Relaxed point defects in Zr6O2N (Pnnm)

Each is one defect in a periodic cell, named by the atoms that it adds and removes. Nearby atoms may have rearranged, and its site needn't be the most stable one. Unless it was free, the lattice is the bulk crystal's, which may come from another functional.

One interstitial He atom (HeN8O16Zr48), relaxed in r2SCAN with the lattice free:
73
Lattice="0.0044 -5.6726 -9.8222 0 0 19.6444 -10.3783 -11.3371 -9.8222" pbc="T T T"
Zr -6.483 -12.243 -13.063
Zr -9.066 -13.258 -11.468
O -5.206 -11.316 -11.356
N -10.359 -14.17 -9.822
Zr -6.439 -12.499 -9.822
He -6.985 -10.38 -9.822
N -5.187 -8.551 -9.822
Zr -1.309 -6.669 -9.822
O -5.206 -11.316 -8.288
Zr -9.066 -13.258 -8.176
Zr -3.878 -7.593 -8.173
Zr -6.395 -9.344 -8.038
Zr -6.483 -12.243 -6.581
Zr -9.052 -10.423 -6.563
Zr -1.29 -6.581 -6.559
O -7.765 -8.491 -6.473
Zr -9.095 -13.175 -4.917
N -7.767 -11.336 -4.917
Zr -6.442 -9.5 -4.882
Zr -3.911 -7.516 -4.915
N -2.578 -5.674 -4.908
Zr -1.254 -3.828 -4.908
Zr -6.465 -12.233 -3.277
Zr -9.066 -10.426 -3.265
O -7.771 -8.501 -3.326
Zr -1.285 -6.582 -3.261
Zr -3.871 -4.759 -3.272
Zr -9.061 -13.257 -1.657
Zr -6.47 -9.452 -1.661
Zr -3.879 -7.603 -1.66
Zr -1.27 -3.748 -1.651
O -10.361 -11.335 -1.577
Zr -6.499 -12.363 0
Zr -9.034 -10.34 0
N -5.177 -8.557 0
Zr -1.309 -6.665 0
Zr -3.811 -4.677 0
O -10.361 -11.335 1.577
O -0.001 -0.007 1.601
Zr -9.061 -13.257 1.657
Zr -6.47 -9.452 1.661
Zr -3.879 -7.603 1.66
Zr -1.27 -3.748 1.651
Zr -6.465 -12.233 3.277
Zr -9.066 -10.426 3.265
O -7.771 -8.501 3.326
Zr -1.285 -6.582 3.261
Zr -3.871 -4.759 3.272
O -2.572 -2.834 3.331
Zr -9.095 -13.175 4.917
N -7.767 -11.336 4.917
Zr -6.442 -9.5 4.882
Zr -3.911 -7.516 4.915
N -2.578 -5.674 4.908
Zr -1.254 -3.828 4.908
O -7.765 -8.491 6.473
O -2.584 -2.828 6.486
Zr -9.052 -10.423 6.563
Zr -1.29 -6.581 6.559
Zr -3.86 -4.762 6.56
Zr -6.395 -9.344 8.038
Zr -3.878 -7.593 8.173
O -5.174 -5.677 8.24
Zr -1.283 -3.736 8.165
Zr -9.187 -10.317 9.822
Zr -3.855 -4.687 9.822
N 0.001 -2.813 9.822
O -5.174 -5.677 11.404
Zr -1.283 -3.736 11.479
Zr -3.86 -4.762 13.084
O -2.584 -2.828 13.159
O -2.572 -2.834 16.314
O -0.001 -0.007 18.043

One interstitial B atom (BN8O16Zr48), relaxed in r2SCAN with the lattice free:
73
Lattice="-10.423 -5.6641 0 -10.4192 -16.9994 0 -20.8479 -5.6607 9.8128" pbc="T T T"
Zr -11.747 -12.325 0.003
Zr -9.091 -10.34 0.003
Zr -22.157 -20.73 1.616
O -15.641 -16.999 1.568
Zr -16.929 -15.08 1.638
Zr -14.332 -13.25 1.638
O -15.62 -11.331 1.568
O -10.419 -11.333 1.569
Zr -14.346 -7.59 1.634
Zr -9.104 -7.6 1.616
O -10.421 -5.665 1.603
Zr -6.496 -3.74 1.634
Zr -19.555 -18.924 1.652
Zr -11.706 -9.405 1.652
Zr -24.763 -21.75 3.246
Zr -16.951 -17.909 3.248
Zr -16.921 -12.243 3.246
Zr -14.31 -10.42 3.248
Zr -11.759 -6.565 3.249
Zr -9.083 -4.766 3.249
O -23.463 -19.82 3.301
Zr -22.152 -17.908 3.254
Zr -19.532 -16.086 3.254
O -18.221 -14.173 3.301
O -13.035 -8.488 3.329
O -7.807 -2.842 3.329
Zr -29.978 -24.484 4.901
N -28.668 -22.669 4.901
Zr -27.344 -20.83 4.901
Zr -24.763 -18.828 4.901
N -23.439 -16.989 4.901
Zr -22.129 -15.173 4.901
Zr -19.493 -13.2 4.901
B -20.844 -11.329 4.901
N -18.109 -11.34 4.901
Zr -16.881 -9.487 4.901
Zr -14.384 -7.507 4.901
N -13.156 -5.655 4.901
Zr -11.772 -3.794 4.901
O -33.886 -25.485 6.501
Zr -32.575 -23.572 6.548
Zr -29.955 -21.75 6.548
O -28.644 -19.837 6.501
O -23.458 -14.152 6.473
O -18.23 -8.506 6.473
Zr -27.344 -17.907 6.556
Zr -24.733 -16.084 6.554
Zr -22.182 -12.229 6.553
Zr -24.767 -10.415 6.556
Zr -19.506 -10.43 6.553
Zr -16.955 -6.574 6.554
Zr -32.552 -20.733 8.15
Zr -19.559 -7.589 8.15
Zr -35.178 -24.578 8.164
O -31.265 -22.661 8.233
Zr -27.351 -20.744 8.164
Zr -29.95 -18.928 8.186
O -31.267 -16.993 8.199
O -26.043 -16.995 8.234
Zr -27.342 -15.068 8.168
Zr -24.769 -13.255 8.168
O -26.068 -11.328 8.234
Zr -22.16 -9.394 8.186
Zr -40.36 -27.333 9.799
N -36.476 -25.493 9.805
Zr -37.81 -23.648 9.807
Zr -35.144 -21.67 9.808
N -31.266 -19.827 9.807
N -31.268 -14.16 9.807
N -26.055 -14.161 9.81
Zr -27.389 -12.317 9.808
Zr -24.723 -10.338 9.807
Zr -22.174 -6.654 9.799

One interstitial C atom (CN8O16Zr48), relaxed in r2SCAN with the lattice free:
73
Lattice="0.0012 -5.6635 -9.8 0 0 19.6001 -10.4165 -11.3249 -9.8" pbc="T T T"
Zr -6.525 -12.232 -13.055
Zr -9.129 -13.254 -11.46
O -5.213 -11.326 -11.373
N -10.414 -14.158 -9.805
Zr -6.538 -12.318 -9.808
Zr -1.325 -6.656 -9.808
Zr -9.096 -13.259 -8.18
O -10.414 -11.326 -8.18
Zr -6.496 -9.4 -8.164
Zr -3.915 -7.59 -8.164
Zr -6.496 -12.236 -6.559
Zr -9.094 -10.43 -6.518
O -7.806 -8.508 -6.476
O -2.605 -8.482 -6.476
Zr -1.317 -6.561 -6.518
Zr -9.104 -13.154 -4.905
C -10.414 -11.326 -4.905
N -7.682 -11.324 -4.905
Zr -6.448 -9.476 -4.905
Zr -3.964 -7.514 -4.905
N -2.729 -5.667 -4.905
Zr -1.307 -3.836 -4.905
Zr -6.496 -12.236 -3.251
Zr -9.094 -10.43 -3.293
O -7.806 -8.508 -3.334
O -2.605 -8.482 -3.334
Zr -1.317 -6.561 -3.293
Zr -3.915 -4.755 -3.251
Zr -9.096 -13.259 -1.631
O -10.414 -11.326 -1.631
Zr -6.496 -9.4 -1.647
Zr -3.915 -7.59 -1.647
Zr -1.315 -3.732 -1.631
N -10.414 -14.158 -0.005
Zr -6.538 -12.318 -0.003
Zr -9.086 -10.335 -0.003
N -5.206 -8.495 0
Zr -1.325 -6.656 -0.003
Zr -3.873 -4.673 -0.003
Zr -9.129 -13.254 1.649
O -10.414 -11.326 1.561
O -5.213 -11.326 1.563
Zr -6.506 -9.409 1.639
Zr -3.905 -7.581 1.639
O -5.198 -5.665 1.563
Zr -1.282 -3.737 1.649
Zr -6.525 -12.232 3.245
Zr -9.108 -10.409 3.247
Zr -1.303 -6.581 3.247
Zr -3.886 -4.758 3.245
O -7.805 -8.501 3.314
O -2.606 -8.489 3.314
Zr -9.135 -13.142 4.895
N -7.819 -11.325 4.895
Zr -6.488 -9.49 4.895
Zr -3.923 -7.501 4.895
N -2.592 -5.665 4.895
Zr -1.276 -3.848 4.895
Zr -9.108 -10.409 6.542
O -7.805 -8.501 6.475
O -2.606 -8.489 6.475
Zr -1.303 -6.581 6.542
Zr -3.886 -4.758 6.545
Zr -1.282 -3.737 8.141
O -10.414 -11.326 8.228
Zr -6.506 -9.409 8.151
Zr -3.905 -7.581 8.151
O -5.198 -5.665 8.227
Zr -9.086 -10.335 9.792
N -5.206 -8.495 9.79
Zr -3.873 -4.673 9.792
Zr -1.315 -3.732 11.421
Zr -3.915 -4.755 13.041

One interstitial Be atom (BeN8O16Zr48), relaxed in r2SCAN with the lattice free:
73
Lattice="-10.4219 -5.6641 0 -10.4112 -17.0121 0 -20.8492 -5.6543 9.8262" pbc="T T T"
Zr -19.493 -21.681 0.004
Zr -14.271 -16.002 0.008
N -15.613 -14.17 0.018
N -10.416 -14.169 0.018
Zr -11.758 -12.337 0.008
Zr -6.536 -6.658 0.004
Zr -3.872 -4.682 0.009
Zr -1.324 -0.981 0.009
Zr -16.819 -18.049 0.092
Zr -9.21 -10.29 0.092
O -15.595 -16.99 1.604
O -15.63 -11.337 1.587
O -10.434 -11.349 1.604
O -10.41 -5.654 1.587
Zr -22.125 -20.747 1.655
Zr -19.532 -18.93 1.666
Zr -16.919 -15.073 1.666
Zr -14.326 -13.256 1.655
Zr -11.718 -9.393 1.67
Zr -14.322 -7.598 1.67
Zr -9.115 -7.581 1.661
Zr -6.503 -3.746 1.661
Zr -24.729 -21.76 3.267
O -23.436 -19.834 3.327
Zr -22.144 -17.907 3.267
Zr -16.929 -17.918 3.278
Zr -19.522 -16.085 3.278
O -18.229 -14.16 3.341
Zr -16.94 -12.239 3.254
Zr -14.319 -10.425 3.276
O -13.02 -8.496 3.347
Zr -11.721 -6.566 3.276
Zr -9.1 -4.752 3.254
O -7.811 -2.831 3.341
Zr -29.974 -24.496 4.908
N -28.647 -22.666 4.925
Zr -27.321 -20.836 4.908
Zr -24.741 -18.842 4.902
N -23.429 -16.996 4.915
Zr -22.109 -15.154 4.927
Zr -19.565 -13.167 4.912
N -18.231 -11.328 4.921
Zr -16.897 -9.488 4.912
Zr -14.353 -7.501 4.927
N -13.033 -5.66 4.915
Zr -11.721 -3.814 4.902
O -33.858 -25.498 6.495
O -28.641 -19.823 6.496
Zr -27.315 -17.927 6.52
O -23.442 -14.16 6.496
Zr -19.569 -10.393 6.52
O -18.243 -8.497 6.496
Zr -32.554 -23.576 6.556
Zr -29.941 -21.76 6.564
Zr -24.714 -16.085 6.57
Zr -22.17 -12.235 6.57
Zr -24.752 -10.408 6.556
Zr -16.942 -6.559 6.564
Zr -30.015 -18.97 8.146
Zr -27.291 -15.014 8.146
Zr -35.149 -24.582 8.177
Zr -27.333 -20.76 8.177
Zr -32.56 -20.749 8.184
O -31.374 -16.986 8.238
O -25.931 -16.997 8.238
Zr -24.746 -13.235 8.184
Zr -22.156 -9.401 8.177
Zr -19.551 -7.559 8.177
O -31.247 -22.669 8.254
Be -28.653 -16.992 8.317
O -26.058 -11.314 8.254
N -31.287 -14.116 9.818
N -26.029 -8.519 9.818

One interstitial Zn atom (N8O16ZnZr48), relaxed in r2SCAN with the lattice free:
73
Lattice="0.011 -5.6882 -9.8494 0 0 19.6988 -10.4263 -11.3561 -9.8494" pbc="T T T"
O -7.814 -14.185 -16.371
O -7.83 -14.182 -13.212
Zr -6.526 -12.234 -13.131
Zr -9.129 -13.248 -11.516
O -5.216 -11.325 -11.437
Zr -6.55 -12.332 -9.861
N -5.171 -8.57 -9.861
Zr -1.335 -6.641 -9.85
O -5.214 -11.357 -8.272
O 0.003 -5.65 -8.272
Zr -9.139 -13.243 -8.184
Zr -6.509 -9.432 -8.184
Zr -3.893 -7.614 -8.165
Zr -6.529 -12.261 -6.61
Zr -9.119 -10.414 -6.61
Zr -1.305 -6.559 -6.567
O -7.823 -14.178 -6.521
O -2.605 -8.504 -6.489
Zr -9.162 -13.177 -4.952
Zr -6.487 -9.498 -4.952
Zr -1.316 -3.806 -4.955
N -7.824 -11.338 -4.937
Zr -3.947 -7.508 -4.912
N -2.626 -5.659 -4.932
O -7.807 -14.182 -3.363
Zr -6.445 -12.3 -3.384
Zr -9.203 -10.375 -3.384
O -2.605 -8.504 -3.344
Zr -1.339 -6.565 -3.274
Zr -3.929 -4.736 -3.297
Zr -9.244 -13.398 -1.735
Zr -6.404 -9.277 -1.735
Zr -3.904 -7.562 -1.66
Zr -1.328 -3.733 -1.665
O -0.138 -5.652 -1.618
Zn -7.824 -11.338 -1.439
N -5.207 -8.491 0
Zr -1.339 -6.672 -0.006
Zr -3.887 -4.677 -0.001
N -0.051 -2.749 -0.012
Zr -6.312 -12.449 0.144
Zr -9.336 -10.226 0.144
Zr -9.109 -13.264 1.641
O -5.174 -11.33 1.618
Zr -6.539 -9.411 1.641
Zr -3.919 -7.591 1.643
O -0.037 -5.677 1.618
Zr -1.329 -3.705 1.685
Zr -6.517 -12.258 3.285
Zr -9.131 -10.417 3.285
O -2.605 -8.504 3.312
Zr -1.314 -6.572 3.259
Zr -3.917 -4.759 3.283
Zr -9.151 -13.171 4.896
N -7.824 -11.338 4.921
Zr -6.497 -9.504 4.896
Zr -3.905 -7.513 4.895
N -2.596 -5.66 4.918
Zr -1.274 -3.81 4.938
O -2.605 -8.504 6.498
Zr -9.122 -10.441 6.568
Zr -1.293 -6.583 6.552
Zr -3.883 -4.754 6.576
Zr -6.519 -9.427 8.183
Zr -3.893 -7.585 8.184
O -5.084 -5.667 8.231
Zr -1.318 -3.756 8.189
O 0.005 -5.682 8.261
Zr -9.098 -10.343 9.838
Zr -3.883 -4.647 9.843
N -0.015 -2.828 9.849
Zr -1.302 -3.727 11.492
Zr -3.907 -4.747 13.108

One interstitial Cl atom (ClN8O16Zr48), relaxed in r2SCAN with the lattice free:
73
Lattice="-0.0118 -5.691 -9.8561 0.0134 -0.0033 19.7142 -10.4268 11.3742 9.8481" pbc="T T T"
O -2.627 -2.833 -6.481
Zr -1.287 -3.814 -4.918
O -2.613 -2.829 -3.347
Zr -1.284 -3.747 -1.624
O -5.165 -0.006 -1.556
Zr -6.377 1.884 -1.528
Zr -1.323 -0.975 0.031
Zr -3.84 1.002 0.037
O -5.183 0.008 1.616
O -10.411 5.699 1.59
Zr -1.267 -3.736 1.674
Zr -6.483 1.951 1.68
Zr -9.106 6.583 3.242
Zr -1.294 -0.884 3.289
Zr -3.896 0.924 3.298
Zr -6.494 4.779 3.258
O -2.573 -2.838 3.36
O -7.795 2.863 3.354
Zr -1.238 -3.839 4.945
Zr -6.455 1.888 4.936
Zr -3.929 3.891 4.942
N -7.759 5.661 4.929
O -9.678 7.642 4.942
N -2.601 0.034 4.957
O -2.576 -2.837 6.526
O -7.791 2.854 6.515
Zr -1.291 -0.901 6.602
Zr -3.867 0.951 6.608
Zr -6.494 4.783 6.604
Zr -9.162 6.465 6.605
Zr -1.257 -3.744 8.213
Zr -6.481 1.962 8.225
Zr -3.888 3.772 8.211
O -5.154 0.036 8.303
O -10.41 5.675 8.309
Zr -9.198 9.519 8.315
Zr -1.3 -0.988 9.873
Zr -3.842 1.015 9.869
N -5.178 2.858 9.871
Zr -6.505 4.699 9.879
Zr -9.063 6.699 9.874
N -10.426 8.539 9.892
O -5.177 0.001 11.432
O -10.402 5.71 11.426
Zr -1.271 -3.739 11.526
Zr -6.474 1.942 11.507
Zr -3.883 3.763 11.535
Zr -9.1 9.457 11.529
Zr -1.302 -0.885 13.123
Zr -3.855 0.927 13.126
Zr -6.489 4.799 13.124
Zr -9.081 6.639 13.101
O -7.745 2.879 13.193
Zr -6.34 1.779 14.683
N -2.574 0.021 14.793
Zr -3.87 3.864 14.8
N -7.778 5.746 14.789
Zr -9.124 9.529 14.789
Cl -7.746 2.901 16.42
Zr -6.359 4.933 16.421
Zr -1.299 -0.887 16.461
Zr -3.854 0.932 16.46
Zr -9.074 6.627 16.453
Zr -3.864 3.772 18.081
O -10.417 5.717 18.148
Zr -9.089 9.434 18.072
Zr -6.501 4.719 19.732
Zr -9.064 6.713 19.725
N -10.399 8.548 19.724
N -5.145 2.871 19.759
Zr -3.875 3.766 21.389
Zr -9.076 9.467 21.353
Zr -9.208 9.687 24.498

One interstitial S atom (N8O16SZr48), relaxed in r2SCAN with the lattice free:
73
Lattice="0.0043 -5.6916 -9.8547 -0.0184 -0.0057 19.7128 -10.447 11.377 9.8627" pbc="T T T"
Zr -1.357 -3.875 -4.884
Zr -1.364 -3.786 -1.604
Zr -6.454 1.835 -1.507
N -0.087 -2.893 0.08
Zr -1.396 -1.014 0.067
Zr -3.917 0.97 0.056
N -5.232 2.835 0.073
O -0.053 -0.018 1.642
Zr -1.347 -3.784 1.705
Zr -6.568 1.912 1.704
Zr -1.338 -0.934 3.325
Zr -3.941 0.872 3.313
Zr -6.585 4.732 3.293
Zr -9.184 6.564 3.302
O -2.664 2.828 3.386
Zr -1.314 -3.904 4.97
N -2.633 -0.047 4.98
Zr -6.541 1.834 4.964
Zr -3.999 3.822 4.968
N -7.895 5.602 4.957
Zr -1.369 -0.959 6.638
Zr -3.948 0.877 6.631
O -2.667 2.824 6.555
Zr -6.595 4.73 6.629
Zr -9.295 6.438 6.586
Zr -1.348 -3.783 8.236
Zr -6.58 1.918 8.249
Zr -3.991 3.728 8.231
O -0.087 -0.047 8.327
O -5.248 5.638 8.321
Zr -9.329 9.495 8.367
N -0.062 -2.875 9.899
Zr -1.397 -1.031 9.898
Zr -3.943 0.973 9.902
N -5.271 2.812 9.9
Zr -6.608 4.644 9.896
Zr -9.176 6.633 9.916
O -0.062 -0.018 11.462
Zr -6.592 1.901 11.535
Zr -3.965 3.724 11.543
O -5.269 5.669 11.474
Zr -1.358 -3.777 11.564
Zr -9.2 9.414 11.567
Zr -6.572 4.795 13.117
Zr -1.384 -0.943 13.155
Zr -3.946 0.87 13.155
Zr -9.188 6.58 13.154
O -7.888 8.503 13.242
O -2.625 2.821 13.254
Zr -6.514 1.706 14.735
N -2.669 -0.039 14.816
O -5.972 3.74 14.788
Zr -3.954 3.798 14.817
N -7.926 5.698 14.819
Zr -9.23 9.467 14.819
O -2.636 2.816 16.394
O -7.892 8.501 16.404
Zr -1.395 -0.945 16.49
Zr -3.944 0.868 16.485
Zr -6.528 4.858 16.475
Zr -9.194 6.578 16.493
Zr -3.97 3.734 18.111
Zr -9.204 9.397 18.11
O -0.099 0 18.184
O -5.274 5.678 18.195
Zr -6.615 4.671 19.775
Zr -9.178 6.664 19.769
O -5.287 5.653 21.322
Zr -3.99 3.725 21.413
Zr -9.211 9.413 21.396
O -7.935 8.478 23.074
Zr -9.318 9.555 24.596
S -7.955 8.468 26.361

One interstitial Li atom (LiN8O16Zr48), relaxed in r2SCAN with the lattice free:
73
Lattice="-0.0106 5.6859 -9.8722 -0.0048 -11.3791 -0.0041 -10.4131 5.6851 -0.0116" pbc="T T T"
Zr -6.478 -1.006 -9.865
Zr -3.874 1.002 -9.859
N -5.201 2.836 -9.855
Zr -6.538 4.66 -9.857
Zr -9.079 6.628 -9.852
Zr -3.922 6.661 -9.869
Zr -1.336 -0.951 -9.843
N -10.397 2.89 -9.807
N -10.417 8.47 -9.821
Zr -9.049 1.028 -9.704
Zr -1.339 4.621 -9.688
O -5.193 -0.008 -8.282
O -10.407 5.67 -8.257
O -5.209 5.666 -8.28
Zr -1.26 -3.783 -8.177
Zr -3.904 -1.953 -8.232
O -10.405 -0.02 -8.218
Zr -6.504 1.927 -8.203
Zr -1.288 1.897 -8.179
Zr -3.9 3.737 -8.194
Zr -9.117 3.763 -8.172
Zr -6.497 7.609 -8.227
Zr -9.135 9.44 -8.189
Zr -3.89 -4.807 -6.604
O -2.62 -2.88 -6.567
O -7.795 -2.845 -6.566
Zr -6.521 -0.912 -6.605
Zr -1.324 -0.935 -6.598
Zr -3.909 0.908 -6.605
Zr -6.511 4.757 -6.591
Zr -9.091 6.599 -6.603
Zr -1.301 -6.623 -6.533
Zr -9.112 0.903 -6.538
O -7.813 2.838 -6.503
O -2.6 2.823 -6.499
Zr -6.459 -3.855 -4.966
Zr -3.952 -1.877 -4.966
Zr -9.117 -1.845 -4.956
N -2.659 0.024 -4.958
Zr -1.285 1.851 -4.959
N -2.605 -5.714 -4.91
Zr -1.286 -3.883 -4.946
N -7.808 -0.006 -4.908
Zr -6.477 1.826 -4.928
Zr -9.133 3.81 -4.919
Zr -3.949 3.846 -4.923
N -7.762 5.652 -4.941
Zr -1.407 -1.072 -3.491
Zr -9.032 6.728 -3.486
O -7.79 2.825 -3.355
O -2.633 2.803 -3.358
Zr -1.3 -6.617 -3.252
Zr -3.887 -4.792 -3.264
O -7.761 -2.851 -3.317
O -2.637 -2.893 -3.313
Zr -6.516 -0.926 -3.273
Zr -9.115 0.896 -3.259
Zr -3.961 0.909 -3.304
Zr -6.509 4.756 -3.27
O -0.705 0.856 -3.08
Li -10.393 5.637 -1.755
Zr -3.911 -7.621 -1.656
Zr -6.461 -3.777 -1.662
Zr -3.916 -1.926 -1.657
Zr -6.482 1.897 -1.655
O -5.201 -5.706 -1.587
Zr -1.247 -3.74 -1.624
Zr -9.118 -1.952 -1.609
O -10.399 -0.022 -1.568
O -5.196 -0.022 -1.583
Zr -9.005 3.561 -1.552
Zr -1.346 -9.276 -1.521
N -5.194 2.832 -0.023

One interstitial Fe atom (FeN8O16Zr48), relaxed in r2SCAN with the lattice free:
73
Lattice="-10.4472 -5.6564 0 -10.4284 -17.0034 0 -20.9038 -5.6392 9.8296" pbc="T T T"
N -10.464 -14.13 0.004
N -5.226 -8.491 0.004
Zr -16.826 -18.029 0.1
Zr -9.312 -10.248 0.1
Zr -22.197 -20.702 1.645
Zr -19.574 -18.889 1.634
O -15.655 -16.942 1.604
Zr -17.011 -15.044 1.634
Zr -14.388 -13.232 1.645
O -15.691 -11.312 1.574
O -10.483 -11.336 1.604
O -10.465 -5.618 1.574
Zr -11.782 -9.356 1.654
Zr -14.375 -7.574 1.654
Zr -9.174 -7.543 1.657
Zr -6.535 -3.731 1.657
Zr -24.817 -21.713 3.254
O -23.516 -19.795 3.327
Zr -22.216 -17.877 3.254
Zr -16.985 -17.884 3.277
Zr -19.6 -16.05 3.277
O -18.298 -14.131 3.326
Zr -16.996 -12.211 3.257
Zr -14.373 -10.398 3.255
O -13.078 -8.465 3.328
Zr -11.784 -6.532 3.255
Zr -9.16 -4.719 3.257
O -7.858 -2.8 3.326
Zr -30.067 -24.466 4.905
N -28.74 -22.623 4.914
Zr -27.413 -20.781 4.905
Zr -24.831 -18.802 4.892
N -23.506 -16.96 4.891
Zr -22.182 -15.112 4.908
Zr -19.645 -13.127 4.883
N -18.302 -11.293 4.911
Zr -16.959 -9.46 4.883
Zr -14.422 -7.474 4.908
N -13.098 -5.627 4.891
Zr -11.773 -3.785 4.892
O -33.963 -25.451 6.477
Zr -32.654 -23.525 6.544
O -28.751 -19.784 6.483
Zr -24.786 -16.044 6.536
O -23.526 -14.122 6.479
Zr -22.266 -12.199 6.536
Zr -24.845 -10.374 6.544
O -18.3 -8.459 6.483
Zr -30.039 -21.715 6.551
Zr -27.415 -17.861 6.558
Zr -19.636 -10.382 6.558
Zr -17.012 -6.528 6.551
Zr -30.154 -18.908 8.107
Zr -27.344 -14.992 8.107
Zr -35.249 -24.545 8.159
O -31.338 -22.62 8.241
Zr -32.656 -20.7 8.168
Zr -27.424 -20.725 8.174
O -25.953 -16.955 8.21
O -31.545 -16.944 8.21
Zr -24.842 -13.199 8.168
O -26.16 -11.279 8.241
Zr -22.25 -9.354 8.159
Zr -19.627 -7.519 8.174
Fe -28.749 -16.95 8.427
Zr -40.466 -27.273 9.828
Zr -35.212 -21.61 9.823
Zr -32.733 -17.946 9.823
N -31.406 -14.048 9.812
Zr -27.479 -12.283 9.828
Zr -24.824 -10.309 9.819
N -26.111 -8.505 9.812
Zr -22.246 -6.587 9.819
